Monoclinic TiCu9 from first principles

This crystal was modelled from TiAu9 (C2/m; itself a constructed crystal) by replacing Au by Cu.

r2SCAN: meta-GGA DFT (VASP), gave the structure
MACE-MPA-0: machine-learned potential, relaxed for itself

Computing times, on virtual CPUs of a shared Intel Xeon server
Method | k-points | One run
r2SCAN (VASP) | 9×9×4 | not given
r2SCAN (GPAW) | 9×9×4 | 4.4 min on 8 CPUs
MACE-MPA-0 | n/a | under 1 s on 1 CPU
One run is the wall time to compute the 10-atom cell from scratch, at fixed geometry with those k-points, plus any analysis of its bands, orbitals and charges, which differs between methods.

The density of states is a broadened average over interpolated bands, and can be 20% or more from the value at the Fermi level itself.

The crystal is monoclinic (C2/m). Its primitive cell in POSCAR format:
TiCu9
1.0
4.0532 -1.8012 0.0304
4.0532 1.8012 0.0304
-0.1596 0 8.1908
Ti Cu
1 9
Direct
0 0 0
0.5 0.5 0.5
0.0983 0.0983 0.3073
0.9017 0.9017 0.6927
0.2025 0.2025 0.5991
0.7975 0.7975 0.4009
0.3 0.3 0.8959
0.7 0.7 0.1041
0.3978 0.3978 0.2075
0.6022 0.6022 0.7925

Formation energy (eV/atom): r2SCAN gives −0.020, MACE-MPA-0 gives −0.018
Volume per atom (Å³): r2SCAN gives 11.96, MACE-MPA-0 gives 12.46
Bulk modulus (GPa): MACE-MPA-0 gives 134
Density of states within 0.4 eV of E_F (states/eV per atom): r2SCAN gives 0.40

It has no band gap in r2SCAN, and the states at the Fermi level are mainly Cu d and Ti d. The force field EAM disagrees on the bulk modulus, giving 92 GPa.

At 0 K, MACE-MPA-0 finds no imaginary vibration in a supercell of 40 atoms.